Relaxed structures from a DFT study of these cases:
- tricarbonyl(2,3-dimethylbutadiene)ruthenium adsorbed on a full inhibitor layer of acetylacetone (enol) (bound by Hacac → C5H7O2* + ½ H2; 3.4 per nm²) on bare TiN(100)
- the reaction Ru(dmbd)(CO)3 → Ru(dmbd)(CO)2* + CO* (Ru(dmbd)(CO)3 = tricarbonyl(2,3-dimethylbutadiene)ruthenium) at a full inhibitor layer of acetylacetone (enol) (bound by Hacac → C5H7O2* + ½ H2; 3.4 per nm²) on bare TiN(100)
- the reaction [C5H7O2]* + Ru(dmbd)(CO)3 → [C5H7O2]Ru(dmbd)(CO)2* + CO (Ru(dmbd)(CO)3 = tricarbonyl(2,3-dimethylbutadiene)ruthenium) at a full inhibitor layer of acetylacetone (enol) (bound by Hacac → C5H7O2* + ½ H2; 3.4 per nm²) on bare TiN(100)
- the reaction Ru(dmbd)(CO)3 → Ru(CO)3* + dmbd* (Ru(dmbd)(CO)3 = tricarbonyl(2,3-dimethylbutadiene)ruthenium) at a full inhibitor layer of acetylacetone (enol) (bound by Hacac → C5H7O2* + ½ H2; 3.4 per nm²) on bare TiN(100)
- tricarbonyl(2,3-dimethylbutadiene)ruthenium adsorbed on a full inhibitor layer of acetylacetone (enol) (bound by Hacac → C5H7O2* + ½ H2; 3.4 per nm²), less one molecule per cell, on bare TiN(100)
- the reaction Ru(dmbd)(CO)3 → Ru(dmbd)(CO)2* + CO* (Ru(dmbd)(CO)3 = tricarbonyl(2,3-dimethylbutadiene)ruthenium) at a full inhibitor layer of acetylacetone (enol) (bound by Hacac → C5H7O2* + ½ H2; 3.4 per nm²), less one molecule per cell, on bare TiN(100)
- the reaction Ru(dmbd)(CO)3 → Ru(CO)3* + dmbd* (Ru(dmbd)(CO)3 = tricarbonyl(2,3-dimethylbutadiene)ruthenium) at a full inhibitor layer of acetylacetone (enol) (bound by Hacac → C5H7O2* + ½ H2; 3.4 per nm²), less one molecule per cell, on bare TiN(100)
- the reaction [C5H7O2]* + Ru(dmbd)(CO)3 → [C5H7O2]Ru(dmbd)(CO)2* + CO (Ru(dmbd)(CO)3 = tricarbonyl(2,3-dimethylbutadiene)ruthenium) at a full inhibitor layer of acetylacetone (enol) (bound by Hacac → C5H7O2* + ½ H2; 3.4 per nm²), less one molecule per cell, on bare TiN(100)

They can include metastable forms and reference structures, such as a clean host or a free molecule. Learned potentials proposed many of the starting structures, and made any amorphous part.

A slab (C34H45N80O13RuTi80), relaxed in r2SCAN+rVV10 with the first 80 atoms held:
253
Lattice="13.3585 0 0 0 13.3585 0 0 0 30" pbc="T T F"
N 0 0 6
N 6.679 0 6
Ti 4.676 0.668 6
Ti 11.355 0.668 6
N 2.672 1.336 6
N 9.351 1.336 6
Ti 0.668 2.004 6
Ti 7.347 2.004 6
N 5.343 2.672 6
N 12.023 2.672 6
Ti 3.34 3.34 6
Ti 10.019 3.34 6
N 1.336 4.008 6
N 8.015 4.008 6
Ti 6.011 4.676 6
Ti 12.691 4.676 6
N 4.008 5.343 6
N 10.687 5.343 6
Ti 2.004 6.011 6
Ti 8.683 6.011 6
N 0 6.679 6
N 6.679 6.679 6
Ti 4.676 7.347 6
Ti 11.355 7.347 6
N 2.672 8.015 6
N 9.351 8.015 6
Ti 0.668 8.683 6
Ti 7.347 8.683 6
N 5.343 9.351 6
N 12.023 9.351 6
Ti 3.34 10.019 6
Ti 10.019 10.019 6
N 1.336 10.687 6
N 8.015 10.687 6
Ti 6.011 11.355 6
Ti 12.691 11.355 6
N 4.008 12.023 6
N 10.687 12.023 6
Ti 2.004 12.691 6
Ti 8.683 12.691 6
Ti 0 0 8.112
Ti 6.679 0 8.112
N 4.676 0.668 8.112
N 11.355 0.668 8.112
Ti 2.672 1.336 8.112
Ti 9.351 1.336 8.112
N 0.668 2.004 8.112
N 7.347 2.004 8.112
Ti 5.343 2.672 8.112
Ti 12.023 2.672 8.112
N 3.34 3.34 8.112
N 10.019 3.34 8.112
Ti 1.336 4.008 8.112
Ti 8.015 4.008 8.112
N 6.011 4.676 8.112
N 12.691 4.676 8.112
Ti 4.008 5.343 8.112
Ti 10.687 5.343 8.112
N 2.004 6.011 8.112
N 8.683 6.011 8.112
Ti 0 6.679 8.112
Ti 6.679 6.679 8.112
N 4.676 7.347 8.112
N 11.355 7.347 8.112
Ti 2.672 8.015 8.112
Ti 9.351 8.015 8.112
N 0.668 8.683 8.112
N 7.347 8.683 8.112
Ti 5.343 9.351 8.112
Ti 12.023 9.351 8.112
N 3.34 10.019 8.112
N 10.019 10.019 8.112
Ti 1.336 10.687 8.112
Ti 8.015 10.687 8.112
N 6.011 11.355 8.112
N 12.691 11.355 8.112
Ti 4.008 12.023 8.112
Ti 10.687 12.023 8.112
N 2.004 12.691 8.112
N 8.683 12.691 8.112
N 0 0 10.242
N 6.678 0.005 10.243
Ti 4.642 0.661 10.223
Ti 11.319 0.652 10.225
Ti 0.699 2.004 10.227
Ti 7.377 2.009 10.232
N 5.342 2.675 10.241
N 12.022 2.669 10.235
Ti 3.311 3.336 10.235
Ti 9.99 3.331 10.229
Ti 6.042 4.693 10.224
Ti 12.723 4.682 10.215
N 4.007 5.341 10.247
N 10.688 5.339 10.24
Ti 1.98 6.023 10.23
Ti 8.656 5.999 10.214
Ti 11.378 7.341 10.223
Ti 4.671 7.351 10.234
N 9.359 8.015 10.235
Ti 0.692 8.673 10.227
Ti 7.342 8.656 10.207
N 12.029 9.349 10.238
N 5.339 9.352 10.239
Ti 3.321 10.029 10.229
Ti 10.026 10.048 10.209
N 8.01 10.689 10.237
Ti 12.696 11.349 10.23
Ti 5.99 11.361 10.225
Ti 2.03 12.68 10.228
Ti 8.711 12.707 10.22
N 2.672 1.333 10.268
N 9.351 1.338 10.269
N 1.336 4.01 10.263
N 8.013 4.006 10.259
N -0.001 6.684 10.262
N 6.671 6.681 10.259
N 2.677 8.014 10.268
N 1.333 10.686 10.265
N 4.01 12.018 10.263
N 10.695 12.021 10.26
Ti 5.339 2.675 12.213
Ti 12.014 2.669 12.206
Ti 10.685 5.349 12.219
Ti 4.007 5.356 12.228
Ti 9.35 8.018 12.209
Ti 5.352 9.347 12.225
Ti 12.018 9.352 12.222
Ti 8.021 10.684 12.211
Ti 13.355 13.345 12.217
Ti 6.679 13.353 12.22
N 4.699 0.675 12.329
N 11.378 0.67 12.332
N 0.65 1.994 12.333
N 7.329 1.997 12.345
N 5.987 4.674 12.325
N 12.663 4.671 12.301
N 2.016 6.004 12.318
N 8.708 6.026 12.316
N 4.681 7.346 12.341
N 11.331 7.352 12.35
N 0.654 8.682 12.301
N 7.361 8.703 12.333
N 3.357 10.012 12.303
N 10.013 9.996 12.34
N 12.689 11.351 12.331
N 1.988 12.692 12.307
N 8.663 12.681 12.327
Ti 2.666 1.327 12.421
Ti 9.358 1.328 12.432
N 3.353 3.352 12.367
N 10.037 3.354 12.355
Ti 1.338 4 12.391
Ti 8.025 4.005 12.391
Ti 0.009 6.677 12.398
Ti 6.7 6.68 12.406
Ti 2.679 8.023 12.433
Ti 1.338 10.68 12.427
N 6.037 11.346 12.356
Ti 4.002 12.02 12.412
Ti 10.683 12.022 12.416
O 2.756 1.247 14.411
O 9.487 1.283 14.421
O 1.015 4.113 14.392
O 7.797 4.182 14.372
O 13.24 6.728 14.407
O 6.756 6.821 14.415
O 2.626 8.056 14.383
O 1.34 10.628 14.372
O 4.032 12.029 14.382
O 10.634 11.975 14.383
H 12.183 2.105 14.774
H 5.564 2.378 14.88
C 0.014 3.871 15.133
H 0.511 1.78 15.198
H 7.216 1.889 15.237
C 6.887 4.012 15.24
C 13.022 2.43 15.41
C 12.568 6.226 15.362
C 3.324 1.308 15.547
C 6.44 2.603 15.506
C 6.351 6.418 15.548
H 11.044 7.705 15.465
C 9.796 1.172 15.647
H 3.43 3.437 15.632
C 2.271 8.087 15.602
C 1.357 10.428 15.624
C 10.534 12.13 15.638
C 4.341 12.368 15.562
C 12.56 4.866 15.702
H 5.921 10.962 15.812
H 9.77 3.296 15.876
C 6.284 5.07 15.934
H 1.759 6.069 16.002
H 5.155 8.126 16.001
C 4.052 0.26 16.13
C 11.726 7.189 16.148
H 11.676 10.379 16.104
H 0.011 12.029 16.079
H 3.463 6.408 16.183
C 1.732 9.22 16.233
C 3.179 2.604 16.295
H 9.943 10.209 16.334
C 10.216 13.34 16.264
H 12.665 2.301 16.433
C 2.468 6.814 16.375
C 5.055 11.324 16.374
H 1.705 12.381 16.378
C 9.664 2.408 16.5
H 6.108 2.46 16.534
H 11.854 4.551 16.459
C 5.904 7.499 16.492
H 4.384 10.47 16.513
C 10.784 10.897 16.466
C 0.941 11.602 16.466
H 2.14 2.756 16.593
H 12.383 7.952 16.577
H 6.763 8.14 16.712
H 5.716 4.833 16.826
H 11.158 6.704 16.94
H 8.673 2.45 16.958
H 4.437 0.435 17.127
H 3.803 2.639 17.186
H 10.287 0.004 17.345
H 10.395 2.42 17.308
H 1.595 9.157 17.306
H 5.376 11.69 17.348
H 2.325 6.944 17.447
H 5.504 7.108 17.426
H 10.889 11.117 17.528
H 0.821 11.347 17.519
H 0.675 1.044 17.724
H 2.324 0.8 18.433
C 1.275 0.989 18.625
H 12.122 0.178 18.783
O 11.864 3.672 19.034
O 3.085 4.584 19.014
C 2.327 3.835 19.434
C 12.847 3.267 19.466
H 12.702 12.093 19.604
C 12.624 13.182 19.684
C 0.637 0.421 19.778
H 3.327 0.93 20.13
Ru 1.111 2.555 20.174
H 11.998 0.05 20.546
C 2.642 1.164 20.936
C 1.361 0.513 21.002
H 3.128 1.365 21.884
C 0.85 3.385 21.874
C 0.819 0.007 22.305
H 13.094 0.078 22.372
H 1.095 12.314 22.429
O 0.711 3.847 22.914
H 1.255 0.556 23.14

A slab (C34H45N80O13RuTi80), relaxed in r2SCAN+rVV10 with the first 80 atoms held:
253
Lattice="13.3585 0 0 0 13.3585 0 0 0 30" pbc="T T F"
N 0 0 6
N 6.679 0 6
Ti 4.676 0.668 6
Ti 11.355 0.668 6
N 2.672 1.336 6
N 9.351 1.336 6
Ti 0.668 2.004 6
Ti 7.347 2.004 6
N 5.343 2.672 6
N 12.023 2.672 6
Ti 3.34 3.34 6
Ti 10.019 3.34 6
N 1.336 4.008 6
N 8.015 4.008 6
Ti 6.011 4.676 6
Ti 12.691 4.676 6
N 4.008 5.343 6
N 10.687 5.343 6
Ti 2.004 6.011 6
Ti 8.683 6.011 6
N 0 6.679 6
N 6.679 6.679 6
Ti 4.676 7.347 6
Ti 11.355 7.347 6
N 2.672 8.015 6
N 9.351 8.015 6
Ti 0.668 8.683 6
Ti 7.347 8.683 6
N 5.343 9.351 6
N 12.023 9.351 6
Ti 3.34 10.019 6
Ti 10.019 10.019 6
N 1.336 10.687 6
N 8.015 10.687 6
Ti 6.011 11.355 6
Ti 12.691 11.355 6
N 4.008 12.023 6
N 10.687 12.023 6
Ti 2.004 12.691 6
Ti 8.683 12.691 6
Ti 0 0 8.112
Ti 6.679 0 8.112
N 4.676 0.668 8.112
N 11.355 0.668 8.112
Ti 2.672 1.336 8.112
Ti 9.351 1.336 8.112
N 0.668 2.004 8.112
N 7.347 2.004 8.112
Ti 5.343 2.672 8.112
Ti 12.023 2.672 8.112
N 3.34 3.34 8.112
N 10.019 3.34 8.112
Ti 1.336 4.008 8.112
Ti 8.015 4.008 8.112
N 6.011 4.676 8.112
N 12.691 4.676 8.112
Ti 4.008 5.343 8.112
Ti 10.687 5.343 8.112
N 2.004 6.011 8.112
N 8.683 6.011 8.112
Ti 0 6.679 8.112
Ti 6.679 6.679 8.112
N 4.676 7.347 8.112
N 11.355 7.347 8.112
Ti 2.672 8.015 8.112
Ti 9.351 8.015 8.112
N 0.668 8.683 8.112
N 7.347 8.683 8.112
Ti 5.343 9.351 8.112
Ti 12.023 9.351 8.112
N 3.34 10.019 8.112
N 10.019 10.019 8.112
Ti 1.336 10.687 8.112
Ti 8.015 10.687 8.112
N 6.011 11.355 8.112
N 12.691 11.355 8.112
Ti 4.008 12.023 8.112
Ti 10.687 12.023 8.112
N 2.004 12.691 8.112
N 8.683 12.691 8.112
N 0.001 0 10.242
N 6.679 0.005 10.244
Ti 4.64 0.661 10.224
Ti 11.321 0.652 10.226
Ti 0.699 2.004 10.228
Ti 7.377 2.009 10.235
N 5.342 2.674 10.24
N 12.022 2.668 10.234
Ti 3.31 3.334 10.235
Ti 9.99 3.331 10.23
Ti 6.042 4.693 10.223
Ti 12.721 4.681 10.213
N 4.007 5.341 10.246
N 10.687 5.338 10.24
Ti 1.981 6.021 10.229
Ti 8.656 5.998 10.216
Ti 4.674 7.35 10.231
Ti 11.377 7.341 10.221
N 9.359 8.014 10.235
Ti 0.693 8.675 10.226
Ti 7.343 8.657 10.207
N 12.03 9.349 10.237
N 5.34 9.352 10.238
Ti 3.323 10.03 10.228
Ti 10.027 10.048 10.21
N 8.01 10.689 10.237
Ti 12.697 11.35 10.231
Ti 5.99 11.362 10.224
Ti 2.031 12.681 10.232
Ti 8.713 12.706 10.222
N 2.672 1.334 10.27
N 9.351 1.338 10.267
N 1.336 4.01 10.264
N 8.012 4.005 10.262
N -0.001 6.684 10.257
N 6.672 6.681 10.257
N 2.678 8.014 10.266
N 1.334 10.687 10.266
N 4.01 12.019 10.265
N 10.695 12.021 10.262
Ti 5.337 2.674 12.214
Ti 12.013 2.669 12.208
Ti 10.684 5.346 12.221
Ti 4.006 5.355 12.228
Ti 9.35 8.016 12.209
Ti 5.353 9.347 12.224
Ti 12.02 9.352 12.221
Ti 8.022 10.684 12.211
Ti 13.356 13.345 12.219
Ti 6.681 13.354 12.222
N 4.698 0.676 12.329
N 11.379 0.669 12.33
N 0.649 1.996 12.332
N 7.326 1.996 12.345
N 5.985 4.675 12.319
N 12.663 4.674 12.289
N 2.015 6.004 12.319
N 8.707 6.023 12.323
N 4.682 7.345 12.337
N 11.332 7.351 12.344
N 0.658 8.681 12.296
N 7.362 8.703 12.332
N 3.36 10.01 12.302
N 10.014 9.995 12.344
N 12.691 11.35 12.334
N 1.989 12.692 12.313
N 8.664 12.681 12.331
Ti 2.668 1.33 12.432
Ti 9.363 1.33 12.428
N 3.35 3.354 12.368
N 10.035 3.354 12.354
Ti 1.335 4.001 12.387
Ti 8.019 4.003 12.396
Ti 0.012 6.679 12.385
Ti 6.701 6.679 12.402
Ti 2.686 8.02 12.423
Ti 1.346 10.676 12.426
N 6.038 11.345 12.355
Ti 4.007 12.024 12.42
Ti 10.689 12.024 12.419
O 2.736 1.276 14.421
O 9.489 1.322 14.424
O 0.962 4.125 14.4
O 7.734 4.155 14.38
O 6.75 6.822 14.411
O 13.234 6.752 14.394
O 2.649 8.032 14.379
O 1.347 10.581 14.373
O 10.612 11.997 14.389
O 4.023 12.051 14.38
H 11.984 2.158 14.759
H 5.434 2.392 14.847
H 0.343 1.78 15.048
C 13.261 3.885 15.058
H 7.073 1.872 15.238
C 6.794 4.003 15.22
C 12.886 2.447 15.321
C 12.478 6.244 15.283
H 11.028 7.795 15.319
C 6.307 2.605 15.483
C 6.307 6.421 15.53
C 3.164 1.255 15.618
C 12.409 4.878 15.573
C 2.205 7.998 15.569
C 1.231 10.309 15.606
C 10.231 12.044 15.601
C 4.183 12.315 15.607
C 9.595 1.111 15.668
H 3.199 3.379 15.835
H 1.829 5.928 15.772
C 6.195 5.073 15.901
H 9.589 10.037 15.889
H 9.33 3.208 16.005
C 11.617 7.215 16.037
H 5.097 8.117 15.979
H 5.771 10.942 15.972
H 13.133 11.825 15.989
C 3.816 0.167 16.216
C 1.586 9.088 16.198
H 11.644 4.555 16.269
H 3.442 6.401 16.26
C 2.393 6.702 16.301
H 11.285 10.299 16.254
C 9.81 13.206 16.25
H 12.615 2.317 16.371
C 2.932 2.503 16.43
H 4.172 10.346 16.405
C 10.29 10.741 16.351
C 4.819 11.228 16.429
H 5.957 2.475 16.507
C 5.862 7.508 16.469
C 0.679 11.419 16.452
H 1.413 12.23 16.478
C 9.475 2.301 16.589
H 12.272 7.924 16.553
H 1.87 2.612 16.664
H 6.714 8.165 16.666
H 5.604 4.842 16.78
H 10.956 6.733 16.755
H 10.373 2.396 17.205
H 4.078 0.278 17.261
H 8.637 2.178 17.28
H 2.062 6.747 17.338
H 1.355 8.975 17.25
H 9.668 13.145 17.324
H 3.494 2.499 17.364
H 5.48 7.126 17.414
H 10.037 10.848 17.406
H 0.465 11.108 17.474
H 4.987 11.523 17.464
H 12.069 0.5 17.7
H 0.514 0.7 17.653
C 12.991 0.572 18.269
O 0.602 4.479 18.539
H 2.078 0.989 18.794
C 0.27 3.528 19.084
H 11.035 12.468 19.315
H 12.216 11.171 19.445
C 13.061 13.13 19.459
C 1.781 0.968 19.836
C 11.961 12.173 19.808
Ru 13.154 1.917 20.005
C 11.262 2.152 20.121
O 10.12 2.244 20.166
C 0.841 13.34 20.291
H 2.569 1.239 20.53
H 11.777 12.102 20.879
H 1.538 11.667 21.409
C 1.04 12.623 21.592
C 0.097 2.531 21.789
H 0.106 12.417 22.113
H 1.683 13.204 22.254
O 0.301 2.866 22.866

A slab (C25H35N80O10Ti80), relaxed in r2SCAN+rVV10 with the first 80 atoms held:
230
Lattice="13.3585 0 0 0 13.3585 0 0 0 25" pbc="T T F"
N 0 0 6
N 6.679 0 6
Ti 4.676 0.668 6
Ti 11.355 0.668 6
N 2.672 1.336 6
N 9.351 1.336 6
Ti 0.668 2.004 6
Ti 7.347 2.004 6
N 5.343 2.672 6
N 12.023 2.672 6
Ti 3.34 3.34 6
Ti 10.019 3.34 6
N 1.336 4.008 6
N 8.015 4.008 6
Ti 6.011 4.676 6
Ti 12.691 4.676 6
N 4.008 5.343 6
N 10.687 5.343 6
Ti 2.004 6.011 6
Ti 8.683 6.011 6
N 0 6.679 6
N 6.679 6.679 6
Ti 4.676 7.347 6
Ti 11.355 7.347 6
N 2.672 8.015 6
N 9.351 8.015 6
Ti 0.668 8.683 6
Ti 7.347 8.683 6
N 5.343 9.351 6
N 12.023 9.351 6
Ti 3.34 10.019 6
Ti 10.019 10.019 6
N 1.336 10.687 6
N 8.015 10.687 6
Ti 6.011 11.355 6
Ti 12.691 11.355 6
N 4.008 12.023 6
N 10.687 12.023 6
Ti 2.004 12.691 6
Ti 8.683 12.691 6
Ti 0 0 8.112
Ti 6.679 0 8.112
N 4.676 0.668 8.112
N 11.355 0.668 8.112
Ti 2.672 1.336 8.112
Ti 9.351 1.336 8.112
N 0.668 2.004 8.112
N 7.347 2.004 8.112
Ti 5.343 2.672 8.112
Ti 12.023 2.672 8.112
N 3.34 3.34 8.112
N 10.019 3.34 8.112
Ti 1.336 4.008 8.112
Ti 8.015 4.008 8.112
N 6.011 4.676 8.112
N 12.691 4.676 8.112
Ti 4.008 5.343 8.112
Ti 10.687 5.343 8.112
N 2.004 6.011 8.112
N 8.683 6.011 8.112
Ti 0 6.679 8.112
Ti 6.679 6.679 8.112
N 4.676 7.347 8.112
N 11.355 7.347 8.112
Ti 2.672 8.015 8.112
Ti 9.351 8.015 8.112
N 0.668 8.683 8.112
N 7.347 8.683 8.112
Ti 5.343 9.351 8.112
Ti 12.023 9.351 8.112
N 3.34 10.019 8.112
N 10.019 10.019 8.112
Ti 1.336 10.687 8.112
Ti 8.015 10.687 8.112
N 6.011 11.355 8.112
N 12.691 11.355 8.112
Ti 4.008 12.023 8.112
Ti 10.687 12.023 8.112
N 2.004 12.691 8.112
N 8.683 12.691 8.112
N 0.001 0.001 10.243
N 6.678 0.005 10.243
Ti 4.641 0.662 10.223
Ti 11.32 0.652 10.226
Ti 0.699 2.004 10.228
Ti 7.376 2.01 10.232
N 5.342 2.675 10.24
N 12.022 2.668 10.236
Ti 3.31 3.335 10.236
Ti 9.99 3.33 10.23
Ti 6.042 4.694 10.224
Ti 12.723 4.682 10.215
N 4.007 5.341 10.245
N 10.688 5.338 10.24
Ti 1.98 6.022 10.23
Ti 8.656 5.999 10.214
Ti 11.378 7.341 10.222
Ti 4.673 7.35 10.234
N 9.359 8.014 10.235
Ti 0.693 8.674 10.228
Ti 7.342 8.656 10.207
N 12.03 9.349 10.237
N 5.339 9.352 10.239
Ti 3.321 10.03 10.228
Ti 10.026 10.047 10.208
N 8.01 10.689 10.236
Ti 12.697 11.35 10.23
Ti 5.99 11.361 10.224
Ti 2.03 12.681 10.23
Ti 8.712 12.706 10.22
N 2.672 1.334 10.27
N 9.351 1.338 10.269
N 1.336 4.01 10.263
N 8.013 4.006 10.26
N -0.001 6.684 10.261
N 6.671 6.681 10.258
N 2.678 8.015 10.267
N 1.333 10.687 10.265
N 4.01 12.019 10.263
N 10.695 12.021 10.259
Ti 5.338 2.675 12.213
Ti 12.013 2.669 12.208
Ti 10.684 5.348 12.219
Ti 4.006 5.357 12.227
Ti 9.35 8.017 12.208
Ti 5.353 9.346 12.224
Ti 12.019 9.352 12.221
Ti 8.021 10.683 12.21
Ti 13.355 13.346 12.219
Ti 6.679 13.353 12.219
N 4.699 0.676 12.328
N 11.378 0.67 12.333
N 0.65 1.995 12.335
N 7.328 1.996 12.343
N 5.985 4.675 12.323
N 12.663 4.671 12.298
N 2.016 6.005 12.319
N 8.708 6.024 12.318
N 4.682 7.346 12.341
N 11.332 7.352 12.348
N 0.655 8.683 12.3
N 7.361 8.703 12.332
N 3.358 10.013 12.302
N 10.013 9.995 12.338
N 12.689 11.351 12.331
N 1.989 12.694 12.311
N 8.662 12.68 12.325
Ti 2.67 1.327 12.429
Ti 9.356 1.328 12.434
N 3.352 3.353 12.368
N 10.036 3.353 12.357
Ti 1.338 3.999 12.388
Ti 8.022 4.004 12.39
Ti 0.01 6.677 12.394
Ti 6.702 6.679 12.405
Ti 2.681 8.025 12.429
Ti 1.341 10.682 12.428
N 6.038 11.346 12.354
Ti 4.005 12.021 12.415
Ti 10.682 12.021 12.414
O 2.761 1.266 14.423
O 9.47 1.285 14.424
O 1.005 4.116 14.4
O 7.773 4.172 14.375
O 13.241 6.726 14.403
O 6.764 6.82 14.413
O 2.63 8.07 14.379
O 1.339 10.631 14.375
O 4.036 12.04 14.377
O 10.615 11.978 14.378
H 12.114 2.128 14.818
H 5.478 2.42 14.849
H 0.468 1.774 15.116
C 13.351 3.87 15.123
H 7.119 1.881 15.207
C 6.851 4.013 15.232
C 12.541 6.223 15.337
C 13.001 2.426 15.396
H 11.02 7.706 15.383
C 6.361 2.614 15.477
C 6.357 6.425 15.548
C 3.26 1.277 15.592
C 2.242 8.077 15.589
C 1.302 10.406 15.623
C 10.487 12.115 15.632
C 4.291 12.345 15.579
C 9.756 1.157 15.655
C 12.525 4.864 15.677
H 3.229 3.406 15.767
H 9.693 3.279 15.909
C 6.269 5.079 15.933
H 1.817 6.026 15.882
H 5.863 10.934 15.853
H 5.175 8.142 16.003
H 13.3 12.006 16.018
C 11.676 7.191 16.093
H 11.596 10.347 16.099
C 3.967 0.215 16.173
H 3.478 6.454 16.221
C 1.669 9.191 16.223
C 2.447 6.794 16.341
H 9.856 10.191 16.278
C 10.165 13.32 16.267
H 12.722 2.274 16.441
C 3.046 2.533 16.397
H 11.798 4.547 16.414
C 10.701 10.867 16.446
C 4.975 11.279 16.39
C 9.596 2.383 16.521
H 6.022 2.468 16.503
C 5.927 7.515 16.49
H 12.32 7.954 16.539
H 4.3 10.422 16.478
C 0.83 11.556 16.469
H 1.607 12.328 16.474
H 2.002 2.598 16.715
H 6.791 8.155 16.695
H 5.696 4.847 16.823
H 11.076 6.715 16.867
H 8.598 2.4 16.969
H 4.292 0.355 17.196
H 10.32 2.392 17.336
H 3.679 2.567 17.283
H 1.495 9.105 17.289
H 10.234 13.334 17.348
H 2.207 6.88 17.401
H 5.536 7.135 17.432
H 5.257 11.618 17.385
H 10.78 11.067 17.514
H 0.617 11.264 17.497
